Relaxed structures from a DFT study of an O vacancy near the interface of amorphous HfO2 on amorphous InGaZnO4

They can include metastable forms and reference structures, such as a clean host or a free molecule. Learned potentials proposed many of the starting structures, and made any amorphous part.

A periodic cell (Ga20Hf40In20O159Zn20, charge +2), relaxed in HSE06:
259
Lattice="11 0 0 0 11 0 0 0 26.3517" pbc="T T T"
O 7.928 1.028 0.034
O 6.09 8.393 0.083
In 1.728 9.315 0.254
O 4.374 5.717 0.433
O 5.186 0.081 0.479
Ga 0.883 4.32 0.722
O 3.449 8.278 0.663
In 9.567 2.127 0.91
O 10.397 5.588 0.858
Zn 5.228 2.018 1.019
O 0.207 7.963 1.12
O 7.678 9.774 1.5
Zn 6.982 7.479 1.593
O 7.196 5.412 1.687
In 4.839 9.566 1.823
In 1.888 1.03 1.936
In 9.712 9.536 1.871
O 0.745 10.291 1.851
O 0.769 2.83 1.989
O 1.851 5.363 1.977
Zn 7.278 0.583 2.053
O 3.65 2.14 2.215
Ga 9.015 5.498 2.207
In 3.639 6.599 2.202
O 8.794 7.44 2.299
O 6.631 2.414 2.356
Ga 0.657 6.759 2.467
O 9.248 3.655 2.623
O 9.258 0.863 2.658
O 5.356 7.748 2.767
O 3.198 10.431 2.83
Zn 2.958 3.773 2.905
Zn 6.201 4.208 2.918
O 1.987 7.822 3.112
O 5.858 10.84 3.386
O 4.506 4.896 3.465
O 10.463 5.915 3.62
Ga 1.62 9.606 3.576
Zn 4.232 0.911 3.718
Zn 8.156 2.45 3.835
In 0.105 3.839 3.79
O 10.306 9.285 3.927
O 1.207 0.599 4.102
O 7.644 5.993 4.53
In 9.102 7.592 4.501
In 10.182 0.361 4.598
O 1.992 4.011 4.585
In 5.781 7.186 4.737
Ga 6.836 10.372 4.841
O 6.773 3.275 5.024
O 3.675 6.85 4.951
O 7.275 8.643 4.978
O 8.167 0.664 5.234
O 10.197 2.636 5.189
O 3.728 1.679 5.402
O 2.04 9.432 5.435
In 3.625 4.851 5.538
Ga 7.239 4.82 5.883
Zn 5.421 2.16 6.039
In 1.997 0.614 6.088
Ga 2.986 8.026 6.132
O 5.971 0.083 6.322
O 5.619 5.616 6.309
O 9.898 7.503 6.449
O 10.935 10.739 6.511
O 4.729 8.483 6.729
Zn 0.363 8.796 6.747
Ga 10.605 3.043 6.938
Ga 7.714 0.979 7.074
O 0.039 4.757 7.428
O 8.296 4.911 7.398
O 1.796 7.441 7.389
Ga 4.855 10.157 7.458
O 0.963 1.912 7.607
O 3.27 4.511 7.558
Ga 9.743 6.092 7.559
O 6.435 2.242 7.694
Zn 5.521 6.966 7.723
O 3.117 10.728 7.71
O 9.157 2.177 7.766
Zn 1.716 5.61 8.044
O 8.416 10.614 8.096
In 10.355 0.39 8.444
O 7.125 7.289 8.734
In 7.734 3.472 8.891
O 0.576 9.549 8.866
O 5.703 10.408 9.045
Zn 2.024 2.255 9.134
Ga 4.167 4.555 9.241
In 7.508 9.203 9.25
O 4.444 6.466 9.252
O 10.197 6.69 9.314
Ga 2.354 10.023 9.257
Zn 5.446 1.381 9.426
O 3.903 2.7 9.558
O 6.04 4.523 10
O 2.339 5.402 10.085
Ga 10.875 8.329 10.067
O 3.571 8.927 10.077
O 2.136 0.486 10.291
O 7.078 2.021 10.284
O 10.004 0.954 10.409
Ga 3.097 7.139 10.53
O 8.898 3.993 10.594
In 6.228 6.635 10.572
O 9.246 9.04 10.567
Ga 9.511 5.714 10.719
O 1.313 2.733 10.934
O 1.338 7.883 11.133
O 6.455 8.8 11.115
Ga 4.867 9.837 11.146
O 5.006 0.662 11.317
In 8.208 0.726 11.335
Zn 0.592 0.71 11.52
In 3.366 1.86 11.56
Ga 1.675 4.386 11.561
O 8.102 6.454 11.627
Zn 6.666 3.44 11.674
O 10.927 5.181 11.8
O 4.432 6.748 11.872
O 3.448 3.941 12.147
In 9.728 3.267 12.429
In 8.519 8.514 12.46
O 0.287 10.065 12.576
O 7.841 2.247 12.887
Ga 4.356 5.275 12.929
O 4.259 9.465 12.889
Ga 1.035 8.445 12.974
O 8.009 10.58 12.993
O 10.729 1.68 13.216
O 6.094 4.608 13.177
O 10.342 7.589 13.261
O 2.623 1.139 13.353
O 1.186 4.024 13.598
O 1.958 6.754 13.618
Zn 7.664 5.872 13.691
Zn 5.7 8.593 13.672
Hf 0.145 5.814 13.84
O 7.301 7.741 13.886
Zn 10.197 10.825 13.902
O 9.346 4.699 13.972
Zn 3.265 10.486 14.164
Hf 1.382 2.222 14.466
Hf 7.362 1.055 14.621
O 1.882 8.991 14.718
O 4.174 5.593 14.789
O 5.622 2.335 15.104
Hf 3.187 7.413 15.208
O 8.892 10.95 15.348
Hf 5.676 4.311 15.416
O 4.831 8.406 15.448
O 0.602 0.358 15.528
O 7.395 5.203 15.636
O 8.438 2.439 15.715
O 6.053 10.896 15.734
O 10.868 5.804 15.825
O 2.8 2.697 15.904
O 0.044 2.81 15.966
Hf 9.293 4.285 16.125
O 3.243 10.848 16.093
Hf 9.934 1.164 16.563
Hf 4.51 1.294 16.552
Hf 1.245 9.779 16.675
O 7.587 7.826 16.931
O 2.377 7.574 16.994
Hf 6.078 9.164 17.011
O 10.807 8.198 17.122
O 5.437 4.322 17.358
Hf 1.725 3.213 17.59
Hf 0.65 6.42 17.635
O 10.909 4.304 17.741
O 10.364 10.549 17.749
O 8.397 4.644 17.887
O 5.864 1.504 18.043
O 5.195 7.504 17.984
Hf 9.037 8.663 18.142
Hf 6.806 6.093 18.159
O 9.277 1.882 18.332
O 3.458 2.236 18.311
O 7.585 10.089 18.274
O 2.176 10.107 18.355
O 2.127 5.1 18.512
O 4.965 10.017 18.554
O 0.975 1.768 18.655
Hf 3.603 8.458 19.047
Hf 5.246 3.23 19.184
Hf 9.78 3.661 19.297
O 10.611 6.193 19.347
O 8.163 7.148 19.272
O 1.71 7.661 19.613
Hf 6.322 0.259 19.724
Hf 9.896 0.349 19.66
Hf 2.618 0.732 19.718
O 5.867 5.277 19.717
O 10.048 9.084 19.898
O 6.863 2.502 20.195
O 4.595 1.249 20.394
Hf 1.42 5.703 20.427
O 8.636 4.701 20.511
O 3.041 9.859 20.608
O 8.187 0.023 20.686
O 0.659 0.11 20.668
O 0.42 3.996 20.659
O 4.296 7.577 20.687
O 9.794 2.098 20.777
O 4.175 3.824 20.799
Hf 9.269 6.578 20.972
Hf 0.842 9.057 21.036
O 2.315 1.986 21.339
O 6.038 9.936 21.447
Hf 4.695 5.7 21.618
O 0.203 6.984 21.73
Hf 7.521 3.555 21.794
Hf 0.446 2.22 21.906
O 7.983 7.799 21.873
O 2.569 5.904 22.006
Hf 4.147 2.309 22.337
O 6.527 5.217 22.304
Hf 4.236 9.206 22.288
Hf 7.953 9.76 22.337
O 10.146 9.537 22.523
O 2.123 8.65 22.585
O 4.053 0.202 22.846
O 8.956 5.57 22.84
O 6.174 2.407 22.889
O 5.126 7.38 23.106
O 4.176 4.265 23.218
O 8.722 2.881 23.264
O 0.646 0.806 23.452
O 0.429 3.389 23.525
Hf 1.557 6.954 23.489
Hf 7.262 6.73 23.586
O 8.544 0.103 23.936
O 7.294 8.771 24.069
O 3.274 2.092 24.292
Hf 9.704 4.396 24.373
Hf 10.417 10.403 24.354
O 3.991 9.25 24.501
O 6.14 0.297 24.587
Hf 7.331 1.973 24.594
O 0.103 6.008 24.579
O 2.977 6.32 24.697
Hf 4.141 0.222 24.886
O 5.912 5.835 24.903
O 0.652 8.605 24.882
Hf 1.223 2.035 25.022
Hf 4.007 4.342 25.186
O 8.524 6.335 25.228
Hf 4.598 7.408 25.344
O 8.241 3.592 25.607
O 5.565 3.062 25.748
Hf 7.303 10 25.77
O 10.807 0.771 25.898
O 10.749 3.305 25.933
Hf 10.176 7.267 25.856
O 9.325 9.23 25.852
O 2.264 3.675 26.003
O 2.39 0.369 26.119
Zn 6.839 4.781 26.258

A periodic cell (Ga20Hf40In20O159Zn20), relaxed in HSE06:
259
Lattice="11 0 0 0 11 0 0 0 26.3517" pbc="T T T"
O 7.915 1.07 0.057
O 6.068 8.416 0.11
In 1.726 9.321 0.246
O 4.373 5.729 0.427
O 5.194 0.097 0.481
Ga 0.872 4.329 0.714
O 3.442 8.284 0.659
In 9.586 2.122 0.91
O 10.399 5.605 0.871
Zn 5.23 2.034 1.01
O 0.199 7.97 1.125
O 7.678 9.792 1.512
Zn 6.972 7.473 1.585
O 7.193 5.411 1.676
In 4.849 9.566 1.809
In 1.89 1.034 1.914
In 9.708 9.524 1.869
O 0.746 10.293 1.859
O 0.759 2.832 1.984
O 1.848 5.364 1.978
Zn 7.277 0.602 2.056
O 3.645 2.151 2.21
Ga 9.009 5.506 2.206
In 3.637 6.608 2.186
O 8.776 7.44 2.313
O 6.606 2.419 2.384
Ga 0.654 6.762 2.463
O 9.242 3.668 2.626
O 9.255 0.887 2.675
O 5.351 7.748 2.774
O 3.21 10.44 2.818
Zn 2.96 3.783 2.904
Zn 6.199 4.22 2.917
O 1.988 7.825 3.108
O 5.86 10.84 3.391
O 4.505 4.904 3.469
O 10.465 5.924 3.627
Ga 1.642 9.615 3.569
Zn 4.242 0.924 3.709
Zn 8.157 2.453 3.84
In 0.103 3.844 3.787
O 10.284 9.286 3.928
O 1.216 0.602 4.099
O 7.642 5.985 4.538
In 9.097 7.591 4.514
In 10.188 0.361 4.596
O 1.99 4.014 4.583
In 5.776 7.179 4.742
Ga 6.837 10.372 4.847
O 6.781 3.271 5.039
O 3.67 6.846 4.957
O 7.267 8.639 4.984
O 8.172 0.657 5.243
O 10.203 2.641 5.191
O 3.738 1.688 5.399
O 2.056 9.434 5.424
In 3.618 4.85 5.552
Ga 7.243 4.815 5.899
In 2.01 0.614 6.088
Zn 5.43 2.154 6.057
Ga 2.989 8.028 6.137
O 5.968 0.08 6.326
O 5.62 5.613 6.312
O 9.897 7.495 6.46
O 10.951 10.736 6.5
O 4.734 8.476 6.733
Zn 0.363 8.788 6.764
Ga 10.619 3.046 6.941
Ga 7.725 0.971 7.087
O 0.048 4.76 7.434
O 8.306 4.896 7.406
O 1.796 7.433 7.381
Ga 4.86 10.149 7.471
O 0.983 1.917 7.597
O 3.271 4.521 7.569
Ga 9.741 6.09 7.587
O 6.457 2.239 7.704
Zn 5.527 6.963 7.734
O 3.117 10.709 7.704
O 9.177 2.167 7.765
Zn 1.719 5.615 8.09
O 8.435 10.592 8.079
In 10.373 0.38 8.434
O 7.152 7.286 8.709
O 0.572 9.533 8.847
In 7.772 3.459 8.925
O 5.725 10.412 9.042
Zn 2.008 2.267 9.158
Ga 4.173 4.543 9.263
O 4.476 6.446 9.269
O 10.214 6.674 9.332
In 7.528 9.197 9.267
Ga 2.351 10.004 9.259
Zn 5.474 1.391 9.446
O 3.91 2.692 9.549
O 6.07 4.491 10.008
O 3.598 8.912 10.031
O 2.365 5.401 10.111
Ga 10.868 8.331 10.076
O 2.128 0.481 10.273
O 7.137 1.976 10.289
O 10.057 0.92 10.39
O 8.959 3.973 10.61
In 6.284 6.606 10.562
Ga 3.124 7.138 10.554
O 9.243 9.025 10.595
Ga 9.572 5.698 10.777
O 1.331 2.757 10.948
O 1.358 7.894 11.087
O 6.456 8.779 11.092
Ga 4.888 9.843 11.117
O 5.004 0.671 11.297
In 8.293 0.698 11.365
Zn 0.618 0.659 11.545
In 3.358 1.853 11.567
Ga 1.669 4.412 11.632
O 8.13 6.441 11.622
Zn 6.729 3.385 11.7
O 10.952 5.204 11.888
O 4.502 6.738 11.886
O 3.452 3.924 12.153
In 9.802 3.265 12.48
In 8.521 8.472 12.52
O 0.281 9.99 12.55
O 4.226 9.439 12.808
O 7.892 2.196 12.891
Ga 4.402 5.236 12.914
Ga 1.028 8.361 12.955
O 8.031 10.53 12.998
O 10.753 1.607 13.193
O 6.13 4.551 13.174
O 2.614 1.061 13.327
O 10.347 7.53 13.316
O 1.973 6.689 13.469
Zn 5.505 8.303 13.546
O 1.147 3.973 13.624
Zn 7.703 5.817 13.733
O 7.207 7.659 13.85
Zn 10.281 10.749 13.945
O 9.331 4.631 13.995
Hf 0.164 5.786 14.07
Zn 3.242 10.371 14.143
Hf 1.404 2.167 14.47
Hf 7.401 0.979 14.622
O 1.845 8.889 14.709
O 4.17 5.501 14.75
O 5.639 2.273 15.092
Hf 2.951 7.173 15.235
Hf 5.642 4.251 15.415
O 4.708 8.216 15.373
O 8.949 10.89 15.361
O 0.655 0.326 15.509
O 8.418 2.359 15.716
O 7.328 5.2 15.693
O 6.079 10.836 15.726
O 2.857 2.618 15.863
O 0.055 2.784 15.934
O 10.293 5.976 15.893
O 3.325 10.755 16.059
Hf 9.205 4.254 16.183
Hf 4.526 1.257 16.54
Hf 9.981 1.144 16.562
Hf 1.318 9.754 16.711
Hf 5.868 9.035 16.797
O 7.54 8.033 16.939
O 2.399 7.831 17.118
O 10.815 8.256 17.121
O 5.387 4.274 17.35
Hf 0.647 6.431 17.397
Hf 1.782 3.329 17.511
O 10.927 4.345 17.64
O 10.498 10.601 17.803
O 8.348 4.62 17.948
O 5.129 7.415 17.938
O 5.866 1.468 18.045
Hf 9.063 8.744 18.144
Hf 6.772 6.098 18.155
O 9.351 1.974 18.294
O 3.486 2.261 18.273
O 2.263 10.248 18.356
O 2.141 5.157 18.515
O 5.111 9.93 18.518
O 7.976 10.392 18.548
O 1.041 1.971 18.695
Hf 3.569 8.497 19.022
Hf 5.238 3.204 19.162
O 8.148 7.176 19.207
Hf 9.867 3.767 19.291
O 10.616 6.122 19.322
Hf 9.704 0.405 19.64
Hf 6.336 0.253 19.749
Hf 2.579 0.826 19.697
O 5.868 5.275 19.702
O 1.693 7.772 19.685
O 10.007 8.977 19.963
O 6.857 2.494 20.179
Hf 1.4 5.768 20.344
O 4.58 1.266 20.379
O 8.664 4.752 20.525
O 0.549 0.16 20.619
O 3.025 9.916 20.616
O 9.738 2.187 20.742
O 0.459 4.027 20.71
O 4.283 7.59 20.662
O 4.186 3.822 20.794
O 8.136 0.158 20.912
Hf 9.281 6.658 20.909
Hf 0.817 9.115 21.037
O 2.298 1.985 21.392
O 6.014 9.916 21.439
Hf 4.686 5.711 21.593
Hf 7.549 3.55 21.74
O 0.182 7.027 21.738
Hf 0.407 2.234 21.868
O 7.948 7.816 21.866
O 2.56 5.921 21.968
Hf 4.147 2.325 22.325
O 6.526 5.209 22.284
Hf 4.212 9.22 22.256
Hf 7.928 9.766 22.384
O 2.104 8.678 22.599
O 10.095 9.549 22.572
O 4.062 0.221 22.847
O 8.963 5.613 22.844
O 6.184 2.428 22.888
O 5.108 7.383 23.087
O 8.744 2.877 23.23
O 4.164 4.28 23.211
Hf 1.555 6.949 23.431
O 0.619 0.815 23.453
O 0.422 3.387 23.521
Hf 7.264 6.723 23.558
O 8.528 0.11 24.009
O 7.264 8.767 24.105
O 3.27 2.108 24.3
Hf 9.705 4.414 24.33
Hf 10.417 10.411 24.37
O 3.991 9.266 24.498
O 6.137 0.318 24.591
Hf 7.349 1.983 24.562
O 0.114 6.018 24.579
O 2.975 6.339 24.686
Hf 4.14 0.236 24.875
O 5.907 5.855 24.892
O 0.636 8.632 24.892
Hf 1.212 2.058 24.998
Hf 3.996 4.359 25.173
O 8.518 6.365 25.234
Hf 4.595 7.424 25.313
O 8.224 3.625 25.547
O 5.552 3.092 25.758
Hf 10.178 7.273 25.845
Hf 7.299 10.023 25.781
O 10.818 0.794 25.921
O 10.733 3.326 25.928
O 9.32 9.242 25.881
O 2.253 3.692 25.998
O 2.393 0.371 26.122
Zn 6.83 4.79 26.239

A periodic cell (Ga20Hf40In20O159Zn20, charge +1, net moment 1 μB), relaxed in HSE06:
259
Lattice="11 0 0 0 11 0 0 0 26.3517" pbc="T T T"
O 7.937 1.036 0.027
O 6.095 8.388 0.075
In 1.732 9.311 0.253
O 4.369 5.718 0.429
O 5.189 0.076 0.471
Ga 0.872 4.318 0.717
O 3.453 8.276 0.659
O 10.381 5.577 0.841
In 9.584 2.113 0.925
Zn 5.232 2.017 1.025
O 0.214 7.953 1.114
O 7.671 9.778 1.493
Zn 6.983 7.48 1.597
O 7.194 5.41 1.691
In 4.84 9.569 1.825
O 0.746 10.286 1.839
In 1.884 1.026 1.943
In 9.709 9.543 1.871
O 0.753 2.822 1.976
O 1.845 5.361 1.965
Zn 7.286 0.587 2.059
O 3.647 2.137 2.207
Ga 9.013 5.495 2.204
In 3.644 6.593 2.212
O 8.8 7.445 2.281
O 6.641 2.413 2.352
Ga 0.663 6.759 2.467
O 9.275 0.83 2.642
O 9.245 3.647 2.623
O 5.359 7.752 2.765
O 3.195 10.428 2.825
Zn 2.962 3.769 2.906
Zn 6.214 4.205 2.95
O 1.992 7.823 3.104
O 5.853 10.844 3.378
O 4.503 4.897 3.45
O 10.46 5.914 3.607
Ga 1.612 9.604 3.579
Zn 4.227 0.908 3.721
In 0.105 3.837 3.792
Zn 8.161 2.454 3.858
O 10.325 9.281 3.919
O 1.206 0.601 4.092
O 7.644 6.007 4.518
In 9.109 7.597 4.498
In 10.183 0.358 4.605
O 1.991 4.021 4.574
In 5.782 7.214 4.749
Ga 6.834 10.389 4.838
O 3.672 6.851 4.939
O 6.754 3.306 5.002
O 7.288 8.662 4.958
O 8.16 0.693 5.211
O 10.19 2.634 5.185
O 3.718 1.688 5.393
O 2.043 9.435 5.43
In 3.634 4.852 5.537
Ga 7.24 4.84 5.88
Zn 5.405 2.18 6.045
In 1.993 0.619 6.091
Ga 2.988 8.028 6.126
O 5.967 0.095 6.314
O 5.625 5.642 6.308
O 9.907 7.509 6.44
O 10.939 10.747 6.512
O 4.738 8.49 6.708
Zn 0.365 8.804 6.764
Ga 10.604 3.047 6.938
Ga 7.716 0.994 7.069
O 0.048 4.765 7.403
O 8.299 4.924 7.39
O 1.803 7.446 7.388
Ga 4.859 10.162 7.455
O 0.963 1.92 7.608
O 3.277 4.516 7.556
Ga 9.75 6.098 7.554
O 6.434 2.256 7.682
Zn 5.529 6.985 7.733
O 3.118 10.728 7.705
O 9.154 2.187 7.767
Zn 1.719 5.612 8.041
O 8.424 10.608 8.056
In 10.347 0.399 8.46
O 7.131 7.316 8.743
In 7.726 3.492 8.892
O 0.579 9.55 8.87
O 5.696 10.418 9.048
Zn 2.018 2.255 9.143
Ga 4.165 4.563 9.245
O 4.442 6.482 9.254
O 10.22 6.68 9.308
In 7.521 9.231 9.276
Ga 2.357 10.026 9.254
Zn 5.438 1.388 9.421
O 3.897 2.701 9.562
O 6.027 4.539 10.011
O 2.349 5.396 10.086
Ga 10.891 8.318 10.071
O 3.572 8.932 10.081
O 2.138 0.483 10.3
O 7.055 2.053 10.284
O 9.978 0.964 10.432
Ga 3.103 7.142 10.537
O 8.924 3.991 10.575
In 6.236 6.641 10.573
O 9.265 9.02 10.587
Ga 9.528 5.71 10.716
O 1.309 2.724 10.952
O 1.349 7.875 11.148
O 6.45 8.797 11.144
Ga 4.864 9.84 11.149
O 5.022 0.663 11.335
In 8.134 0.668 11.302
Zn 0.577 0.698 11.515
In 3.368 1.852 11.565
Ga 1.68 4.382 11.559
O 8.115 6.439 11.634
Zn 6.625 3.418 11.684
O 10.942 5.182 11.804
O 4.433 6.75 11.888
O 3.452 3.937 12.15
In 9.702 3.223 12.397
In 8.526 8.494 12.474
O 0.319 10.073 12.605
O 7.815 2.215 12.887
Ga 4.353 5.272 12.934
O 4.245 9.457 12.892
Ga 1.04 8.441 12.987
O 8.067 10.567 13.034
O 10.726 1.678 13.244
O 6.088 4.593 13.192
O 10.351 7.586 13.286
O 2.644 1.143 13.373
O 1.209 4.023 13.617
O 1.959 6.75 13.639
Zn 5.683 8.546 13.638
Zn 7.675 5.848 13.674
Hf 0.147 5.796 13.835
O 7.291 7.714 13.888
Zn 10.13 10.822 13.859
O 9.353 4.671 13.966
Zn 3.265 10.48 14.169
Hf 1.379 2.217 14.464
Hf 7.367 1.048 14.63
O 1.887 8.983 14.742
O 4.174 5.585 14.8
O 5.625 2.331 15.116
Hf 3.19 7.403 15.218
Hf 5.681 4.306 15.415
O 4.837 8.396 15.443
O 8.886 10.942 15.382
O 0.61 0.36 15.549
O 7.402 5.196 15.638
O 8.447 2.435 15.716
O 6.046 10.894 15.743
O 10.863 5.796 15.827
O 2.804 2.684 15.915
O 0.055 2.811 15.981
Hf 9.296 4.279 16.119
O 3.247 10.836 16.103
Hf 9.943 1.157 16.566
Hf 4.507 1.289 16.555
Hf 1.252 9.783 16.671
O 7.59 7.823 16.93
O 2.387 7.559 17.011
Hf 6.077 9.159 17.002
O 10.81 8.196 17.122
O 5.444 4.325 17.362
Hf 1.722 3.207 17.59
Hf 0.649 6.417 17.628
O 10.91 4.303 17.75
O 10.362 10.543 17.761
O 8.398 4.639 17.887
O 5.866 1.506 18.047
O 5.197 7.502 17.983
Hf 9.039 8.664 18.139
Hf 6.808 6.09 18.153
O 9.277 1.876 18.336
O 3.458 2.233 18.319
O 7.582 10.084 18.277
O 2.177 10.104 18.361
O 2.127 5.096 18.515
O 4.965 10.015 18.551
O 0.974 1.764 18.663
Hf 3.603 8.457 19.043
Hf 5.25 3.231 19.183
Hf 9.775 3.655 19.294
O 10.614 6.2 19.345
O 8.164 7.147 19.269
O 1.713 7.664 19.622
Hf 6.322 0.256 19.719
Hf 9.897 0.347 19.663
Hf 2.62 0.731 19.72
O 5.867 5.281 19.717
O 10.044 9.077 19.903
O 6.868 2.511 20.197
O 4.599 1.248 20.398
Hf 1.419 5.702 20.422
O 8.636 4.704 20.505
O 3.045 9.858 20.61
O 8.185 0.023 20.685
O 0.661 0.105 20.67
O 0.415 3.998 20.661
O 4.297 7.578 20.685
O 9.795 2.096 20.779
O 4.175 3.825 20.798
Hf 9.27 6.579 20.966
Hf 0.844 9.054 21.035
O 2.316 1.986 21.341
O 6.039 9.933 21.445
Hf 4.694 5.702 21.615
O 0.201 6.983 21.731
Hf 7.527 3.561 21.797
Hf 0.446 2.224 21.907
O 7.984 7.797 21.873
O 2.568 5.904 22.002
Hf 4.151 2.31 22.336
O 6.524 5.219 22.303
Hf 4.237 9.206 22.287
Hf 7.954 9.759 22.335
O 10.146 9.536 22.522
O 2.122 8.65 22.585
O 4.056 0.203 22.845
O 8.95 5.559 22.834
O 6.178 2.414 22.888
O 5.125 7.379 23.103
O 4.174 4.266 23.216
O 8.734 2.873 23.258
O 0.645 0.806 23.448
O 0.435 3.391 23.524
Hf 1.554 6.954 23.487
Hf 7.258 6.731 23.586
O 8.546 0.102 23.931
O 7.288 8.776 24.063
O 3.275 2.093 24.29
Hf 9.7 4.398 24.372
Hf 10.417 10.4 24.353
O 3.993 9.251 24.498
O 6.142 0.304 24.584
Hf 7.339 1.976 24.591
O 0.1 6.01 24.576
O 2.975 6.321 24.692
Hf 4.142 0.223 24.886
O 5.909 5.835 24.901
O 0.65 8.605 24.879
Hf 1.223 2.03 25.021
Hf 4.001 4.342 25.185
O 8.52 6.349 25.217
Hf 4.596 7.407 25.347
O 8.221 3.613 25.582
O 5.556 3.064 25.752
O 9.323 9.232 25.848
Hf 7.3 10.003 25.769
O 10.812 0.763 25.894
O 10.738 3.294 25.925
Hf 10.173 7.268 25.857
O 2.254 3.677 25.995
O 2.392 0.369 26.111
Zn 6.819 4.777 26.269
